Relaxed structures: Tb on AlAs(110)

The contact is strained to fit the semiconductor's face, in one or more orientations, and the learned potential PET-MAD chose the terminations. DFT then relaxed each cell, with the semiconductor's middle held.

A periodic cell with two interfaces (Al53As58Tb42), relaxed in r2SCAN:
153
Lattice="4.0138 5.6763 0 -12.0413 5.6763 0 3.1869 -0.0693 42.0648" pbc="T T T"
Al -6.021 2.838 0
Al -2.007 2.838 0
Al 2.007 2.838 0
As -8.027 4.257 0
As -4.014 4.257 0
As 0 4.257 0
Al -6.021 8.515 0
As -8.027 9.934 0
As -2.007 1.419 2.007
Al -8.027 5.676 2.007
Al -4.014 5.676 2.007
Al 0 5.676 2.007
Al 4.014 5.676 2.007
As -10.034 7.095 2.007
As -6.021 7.095 2.007
As -2.007 7.095 2.007
Al -2.007 2.838 4.014
Al 2.007 2.838 4.014
As -8.027 4.257 4.014
As -4.014 4.257 4.014
As 0 4.257 4.014
Al -6.021 8.515 4.014
Al -2.007 8.515 4.014
As -8.027 9.934 4.014
As -2.007 1.419 6.021
Al -8.028 5.676 6.021
Al -4.014 5.676 6.021
Al 0 5.676 6.021
Al 4.014 5.676 6.021
As -10.034 7.095 6.021
As -6.021 7.095 6.021
As -2.007 7.095 6.021
Al -1.986 2.835 8.034
Al 2.016 2.795 8.041
As 0.012 4.243 8
As -3.998 4.281 8.016
Al -1.997 8.557 8.002
As -8.031 9.903 8.036
As -8.015 4.274 8.068
Al -6.016 8.507 8.077
Al -0.012 5.723 9.949
Al -4.017 5.831 9.916
As -1.945 1.327 9.994
As -10.088 6.978 9.989
As -1.99 7.191 10.042
Al -7.985 5.738 10.076
Al 3.976 5.421 10.211
As -6.043 7.288 10.26
As -3.818 4.23 11.773
As 0.118 4.172 11.826
Al 2.319 2.814 11.88
Al -1.888 2.783 11.992
Al -1.993 8.556 12.147
As -8.067 4.613 12.31
Tb -6.782 9.474 12.73
Tb -5.631 5.988 12.849
Tb 2.264 5.655 12.957
Tb -1.833 5.8 13.499
Tb -3.853 2.979 14.438
Tb -8.963 6.701 14.384
Tb -0.026 2.939 14.491
Tb -3.503 8.795 14.717
As 4.5 5.632 14.853
As -6.285 7.728 14.934
As 0.541 5.761 15.19
Tb -4.492 5.828 16.372
Tb 2.561 4.279 16.641
Tb -5.865 9.701 16.984
Tb -1.28 4.987 17.21
Tb 0.733 1.422 17.409
Tb -7.615 6.553 17.519
Tb 1.194 7.534 17.461
Tb -2.052 8.673 17.668
Tb -4.821 7.477 19.537
Tb -8.029 9.026 19.861
Tb 0.518 3.593 20.021
Tb -3.318 4.135 20.131
Tb -9.854 6.022 20.077
Tb 2.452 6.464 20.273
Tb -1.19 6.863 20.29
Tb -6.752 4.556 20.555
Tb -5.565 9.418 22.34
Tb -3.659 6.467 22.877
Tb -8.002 6.88 22.92
Tb 0.546 1.333 22.963
Tb 2.669 4.291 22.958
Tb -0.816 4.539 23.017
Tb 0.822 7.663 23.123
Tb -6.213 4.117 23.963
As -5.718 6.915 24.749
As -1.534 7.103 24.792
As -1.153 2.543 25.161
Tb -6.229 9.769 25.365
Tb 1.867 2.464 25.956
Tb -3.854 3.109 26.488
Tb -0.568 5.047 26.489
Tb 3.016 5.903 26.816
Tb -3.667 7.382 26.752
Tb -7.261 6.212 27.009
As 1.991 0.065 27.658
Al 4.465 3.417 27.891
As -2.405 9.45 28.191
As -2.752 5.057 28.268
As 0.72 6.873 28.394
Al 1.284 3.838 28.474
Al -4.945 5.462 29.249
Al -4.728 9.983 29.427
Al -6.043 7.749 29.513
Al -0.678 5.168 29.623
As 3.224 4.729 29.746
Tb 2.854 1.745 29.818
Tb -0.965 2.14 29.888
Tb -0.824 8.255 30.349
Al -8.809 5.433 31.947
Al -4.862 5.691 31.892
As -6.909 7.124 31.931
As 1.106 1.316 32.019
As -2.872 7.161 31.985
Al 3.173 5.516 32.097
Al -0.891 5.651 32.122
As 1.228 7.115 32.091
Al 1.165 2.715 34.017
As -4.849 4.235 33.964
Al -6.841 8.427 34.003
Al -2.823 8.444 34.035
As -4.838 9.854 34.04
Al -2.837 2.817 34.085
As 3.164 4.125 34.073
As -0.806 4.182 34.065
As 1.18 1.35 36.044
Al -8.854 5.607 36.044
Al -4.841 5.607 36.044
Al -0.827 5.607 36.044
Al 3.187 5.607 36.044
As -6.847 7.026 36.044
As -2.834 7.026 36.044
As 1.18 7.026 36.044
Al -2.834 2.769 38.051
Al 1.18 2.769 38.051
As -4.841 4.188 38.051
As -0.827 4.188 38.051
As 3.187 4.188 38.051
Al -6.847 8.445 38.051
Al -2.834 8.445 38.051
As -4.841 9.864 38.051
As 1.18 1.35 40.058
Al -8.854 5.607 40.058
Al -4.841 5.607 40.058
Al -0.827 5.607 40.058
Al 3.187 5.607 40.058
As -6.847 7.026 40.058
As -2.834 7.026 40.058
As 1.18 7.026 40.058

A periodic cell with two interfaces (Al60As67Tb60), relaxed in r2SCAN:
187
Lattice="-8.0275 5.6763 0 -4.0138 -11.3526 0 1.4171 -5.6352 41.7823" pbc="T T T"
Al -6.021 -8.514 0
As -8.027 -7.095 0
As -4.014 -7.095 0
Al -10.034 -2.838 0
Al -6.021 -2.838 0
Al -2.007 -2.838 0
As -8.027 -1.419 0
As -4.014 -1.419 0
Al -6.021 2.838 0
As -8.027 4.257 0
Al -4.014 -11.353 2.007
As -6.021 -9.934 2.007
Al -8.028 -5.676 2.007
Al -4.014 -5.676 2.007
As -10.034 -4.257 2.007
As -6.021 -4.257 2.007
As -2.007 -4.257 2.007
Al -8.027 0 2.007
Al -4.014 0 2.007
As -6.021 1.419 2.007
Al -6.021 -8.514 4.014
As -8.028 -7.095 4.014
As -4.014 -7.095 4.014
Al -10.034 -2.838 4.014
Al -6.021 -2.838 4.014
Al -2.007 -2.838 4.014
As -8.028 -1.419 4.014
As -4.014 -1.419 4.014
Al -6.021 2.838 4.014
As -8.028 4.257 4.014
Al -4.014 -11.353 6.021
As -6.021 -9.934 6.021
Al -8.028 -5.676 6.021
Al -4.014 -5.676 6.021
As -10.034 -4.257 6.021
As -6.021 -4.257 6.021
As -2.007 -4.257 6.021
Al -8.028 0 6.021
Al -4.014 0 6.021
As -6.021 1.419 6.021
As -8.037 -1.501 7.886
As -8.033 -7.184 7.971
Al -10.061 -2.854 8.046
Al -5.974 -2.823 8
As -4.001 -1.378 8.039
Al -6.076 2.83 8.026
Al -5.975 -8.564 8.074
As -4.01 -7.065 8.141
Al -2.007 -2.819 8.078
As -0.003 -1.345 8.072
Al -8.326 -0.127 9.813
As -5.994 -4.334 9.896
Al -3.842 -11.18 10.018
Al -7.901 -5.867 10.01
As -6.213 1.381 10.008
Al -4.174 -0.005 10.099
As -9.883 -4.056 10.248
As -6.074 -9.9 10.261
As -1.965 -3.942 10.264
Tb -3.856 -5.999 10.829
As -6.746 -2.859 11.706
Al -7.007 -7.876 11.766
Al -9.139 -1.861 11.832
Tb -2.081 -1.583 11.828
Al -9.672 -8.571 12.07
As -3.357 -12.266 12.214
Al -5.034 -1.12 12.357
Tb -7.938 0.852 12.456
Tb -3.918 -9.355 12.792
Tb -8.762 -5.607 12.958
Tb -2.492 -6.325 14.431
Tb -6.899 -2.243 14.417
Tb -4.698 1.125 14.443
Tb -5.939 -7.094 14.495
Al -3.419 -2.331 14.605
Tb 0.275 -2.299 14.663
As -9.523 -3.403 14.799
As -5.826 -10.026 14.858
As -4.846 -4.486 15.217
As -8.851 -7.336 15.328
As -7.798 0.421 15.295
Tb -3.659 -9.383 16.702
Tb -7.741 -4.982 16.786
Tb -2.244 -0.541 17.011
Tb -1.73 -3.884 17.1
Tb -7.144 -8.526 17.375
Tb -5.089 -2.519 17.412
Tb -8.762 -1.687 17.364
Tb -4.4 -6.138 17.604
Tb -10.65 -7.023 17.707
Tb -6.113 0.803 17.652
Tb -9.695 -3.885 19.975
Tb -4.637 -11.445 20.124
Tb -5.047 -8.252 20.147
Tb -6.121 -4.692 20.125
Tb -8.527 -7.181 20.231
Tb -2.188 -5.926 20.225
Tb 0.311 -3.578 20.233
Tb -3.121 -2.655 20.161
Tb -8.038 -10.592 20.326
Tb -6.809 -1.346 20.34
Tb -2.905 -12.908 22.719
Tb -4.405 -6.232 22.743
Tb -6.328 -12.064 22.872
Tb -0.846 -7.516 22.931
Tb -8.069 -5.126 22.851
Tb -6.992 -8.571 23.014
Tb -5.091 -2.686 23.02
Tb -3.635 -9.625 23.206
Tb -6.209 0.877 23.171
Tb -1.546 -3.94 23.336
Tb -6.03 -5.072 25.429
Tb -8.003 -10.883 25.581
Tb -9.029 -7.563 25.575
Tb -6.921 -1.563 25.641
Tb -4.527 -12.172 25.84
Tb -2.479 -6.353 25.75
Tb -1.38 -9.66 25.936
Tb -5.191 -8.475 26.23
Tb -3.575 -2.887 26.368
Tb 0.52 -4.116 26.7
As -7.099 -6.653 27.439
As -6.704 -11.789 27.92
Al -6.5 -3.378 27.9
As -1.993 -4.64 27.993
As -2.74 -8.314 28.1
As -2.724 -13.089 28.178
Tb -7.991 -9.022 28.798
Tb -4.567 -5.795 28.927
Tb -4.25 -10.723 28.986
Tb -8.818 -5.247 29.175
Tb -0.555 -6.789 29.272
Tb -5.042 -1.145 29.369
Tb -1.735 -2.512 29.698
As -5.625 -8.422 30.083
Al -6.446 -3.906 30.482
Tb -2.513 -13.73 30.969
Tb -3.136 -8.156 31.202
Al -7.114 -6.663 31.155
As -4.212 -3.302 31.324
As -8.668 -10.114 31.542
Al -2.679 -5.289 31.467
As -8.61 -3.486 31.535
Al -2.616 -10.94 31.722
Al -6.73 -0.214 31.705
As -0.528 -4.187 31.775
Tb -5.805 -10.605 31.975
As -6.636 -7.046 33.645
As -2.545 -12.686 33.679
Al -8.553 -8.59 33.671
As -2.652 -6.859 33.704
Al -4.621 -14.107 33.804
As -6.574 -12.68 33.776
Al -4.585 -8.46 33.787
Al -0.628 -8.34 33.827
Al -4.541 -2.728 33.759
As -6.59 -1.384 33.846
Al -6.61 -11.312 35.762
Al -2.597 -11.312 35.762
As -8.617 -9.892 35.762
As -4.603 -9.892 35.762
As -0.59 -9.892 35.762
Al -6.61 -5.635 35.762
Al -2.597 -5.635 35.762
As -4.603 -4.216 35.762
As -0.59 -4.216 35.762
Al -6.61 0.041 35.762
Al -4.603 -14.15 37.768
As -6.61 -12.731 37.768
As -2.597 -12.731 37.768
Al -8.617 -8.473 37.768
Al -4.603 -8.473 37.768
Al -0.59 -8.473 37.768
As -6.61 -7.054 37.768
As -2.597 -7.054 37.768
Al -4.603 -2.797 37.768
As -6.61 -1.378 37.768
Al -6.61 -11.312 39.775
Al -2.597 -11.312 39.775
As -8.617 -9.892 39.775
As -4.603 -9.892 39.775
As -0.59 -9.892 39.775
Al -6.61 -5.635 39.775
Al -2.597 -5.635 39.775
As -4.603 -4.216 39.775
As -0.59 -4.216 39.775
Al -6.61 0.041 39.775

A periodic cell with two interfaces (Al64As72Tb59), relaxed in r2SCAN:
195
Lattice="4.0138 5.6763 0 -12.0413 11.3526 0 -3.3319 6.4004 43.2831" pbc="T T T"
Al -2.007 2.838 0
Al 2.007 2.838 0
As -4.014 4.257 0
As 0 4.257 0
Al -6.021 8.514 0
Al -2.007 8.514 0
As -8.027 9.934 0
As -4.014 9.934 0
Al -6.021 14.191 0
As -8.027 15.61 0
Al -4.014 5.676 2.007
Al 0 5.676 2.007
As -6.021 7.095 2.007
As -2.007 7.095 2.007
As 2.007 7.095 2.007
Al -8.027 11.353 2.007
Al -4.014 11.353 2.007
As -10.034 12.772 2.007
As -6.021 12.772 2.007
Al -8.028 17.029 2.007
Al -2.007 2.838 4.014
As -4.014 4.257 4.014
As 0 4.257 4.014
Al -6.021 8.514 4.014
Al -2.007 8.514 4.014
As -8.027 9.934 4.014
As -4.014 9.934 4.014
Al -10.034 14.191 4.014
Al -6.021 14.191 4.014
As -8.027 15.61 4.014
Al -4.014 5.676 6.021
Al 0 5.676 6.021
As -6.021 7.095 6.021
As -2.007 7.095 6.021
As 2.007 7.095 6.021
Al -8.027 11.353 6.021
Al -4.014 11.353 6.021
As -10.034 12.772 6.021
As -6.021 12.772 6.021
Al -8.028 17.029 6.021
Al -1.854 8.579 7.944
Al -6.057 8.66 7.931
As -0.004 4.113 7.973
As -8.084 10.025 8.029
As -3.936 9.972 8.022
Al -6.036 14.208 7.986
As -8.077 15.545 8.021
Al -2.038 2.748 8.117
As -3.935 4.375 8.091
Al -10.042 14.048 8.135
Al -0.059 5.462 9.967
As -1.595 7.273 9.988
Al -3.901 11.575 10.049
As -6.04 12.759 9.963
Al -7.959 16.896 10.041
Al -4.518 5.728 10.181
As 1.992 6.923 10.194
As -6.268 7.813 10.222
Al -8.105 11.344 10.166
As -10.112 12.803 10.285
Tb -3.653 8.798 10.666
Al -8.397 8.827 11.116
Tb 0.328 8.931 11.655
As -0.995 4.355 12.008
Tb -5.897 10.387 12.309
As -7.932 15.914 12.345
Tb -2.183 11.655 12.566
Tb -12.028 13.224 12.692
Tb 1.446 5.455 12.789
Tb -2.533 6.562 12.809
Tb -6.564 13.499 12.813
Tb -9.187 10.938 13.002
As -3.557 9.268 13.574
As -3.793 13.958 13.586
Al -9.36 14.005 13.699
As -0.092 7.564 14.052
Tb -8.079 16.336 15.268
Tb -0.626 4.928 15.452
Tb -5.65 8.345 15.516
Tb -0.164 10.526 15.476
Tb -4.055 11.403 15.582
Tb -2.256 7.961 15.93
Tb -7.667 11.958 15.864
Tb 1.915 7.477 16.035
Tb -5.38 14.533 16.073
Tb -10.526 13.863 16.316
Tb -1.665 11.927 18.412
Tb -2.079 5.803 18.504
Tb -6.642 16.749 18.48
Tb -0.051 8.677 18.605
Tb -3.791 9.249 18.574
Tb -7.371 9.7 18.576
Tb -10.295 16.609 18.591
Tb -5.124 12.344 18.742
Tb -8.129 13.633 18.926
Tb -12.547 14.062 18.937
Tb -2.092 8.051 21.232
Tb -5.751 8.414 21.196
Tb -5.765 14.72 21.324
Tb -10.603 12.808 21.445
Tb -10.557 18.874 21.358
Tb 0.016 10.942 21.452
Tb -7.203 11.569 21.492
Tb -12.477 16.211 21.528
Tb -3.65 11.362 21.617
Tb -8.917 16.026 21.632
Tb -0.034 8.789 23.937
Tb -3.803 8.993 23.932
Tb -7.671 9.178 23.893
Tb -12.54 13.938 23.945
Tb -8.537 13.527 24.083
Tb -1.783 5.98 24.558
Tb -1.571 11.828 24.655
Tb -5.416 11.936 24.729
Tb -10.364 16.66 24.728
Tb -6.75 16.554 24.774
Al -7.961 11.244 26.289
As 0.464 10.937 26.634
As -3.459 11.039 26.701
Tb 0.793 8.051 26.978
Tb -11.121 13.61 26.958
Tb -3.315 8.165 27.113
Tb -3.398 13.959 27.107
Tb -7.238 14.071 27.144
Tb -9.142 16.638 28.43
Tb -13.422 16.594 28.47
Tb -1.403 11.038 28.769
Tb -5.442 11.078 28.766
As -5.361 8.174 29.049
Tb -9.34 11.105 28.993
As -9.373 13.919 29.099
As -9.181 19.471 29.128
As -1.331 8.088 29.158
As -5.348 13.868 29.164
Al -11.278 18.32 29.698
As -3.377 10.71 31.116
As 0.665 10.732 31.052
As -7.325 16.416 31.139
As -7.343 10.686 31.187
Al -5.354 9.169 31.293
Al -9.259 14.92 31.29
As -11.321 16.425 31.266
Al -9.395 20.632 31.296
Al -1.363 9.246 31.359
Al -5.336 14.857 31.386
Al -3.337 6.357 33.152
Al -7.356 12.046 33.208
Al -3.343 12.027 33.18
Al -7.336 17.75 33.182
As -5.345 7.761 33.269
As -1.343 7.798 33.301
As -5.344 13.44 33.329
As -9.351 13.498 33.267
Al -11.34 17.807 33.297
As -9.321 19.206 33.276
Al -5.344 9.229 35.248
As -3.343 10.66 35.242
As 0.677 10.67 35.227
As -7.341 16.358 35.232
Al -1.337 9.255 35.275
As -7.348 10.659 35.25
Al -9.335 14.923 35.262
Al -5.341 14.926 35.273
As -11.344 16.342 35.267
Al -9.352 20.62 35.277
Al -3.332 6.4 37.262
As -1.325 7.819 37.262
Al -7.346 12.077 37.262
Al -3.332 12.077 37.262
As -9.352 13.496 37.262
As -5.339 13.496 37.262
As -1.325 13.496 37.262
Al -11.359 17.753 37.262
Al -7.346 17.753 37.262
As -9.352 19.172 37.262
Al -5.339 9.239 39.269
Al -1.325 9.239 39.269
As -7.346 10.658 39.269
As -3.332 10.658 39.269
Al -9.352 14.915 39.269
Al -5.339 14.915 39.269
As -11.359 16.334 39.269
As -7.346 16.334 39.269
Al -9.352 20.591 39.269
As -11.359 22.01 39.269
Al -3.332 6.4 41.276
Al -7.346 12.077 41.276
Al -3.332 12.077 41.276
As -9.352 13.496 41.276
As -5.339 13.496 41.276
As -1.325 13.496 41.276
Al -11.359 17.753 41.276
Al -7.346 17.753 41.276
As -13.366 19.172 41.276
As -9.352 19.172 41.276
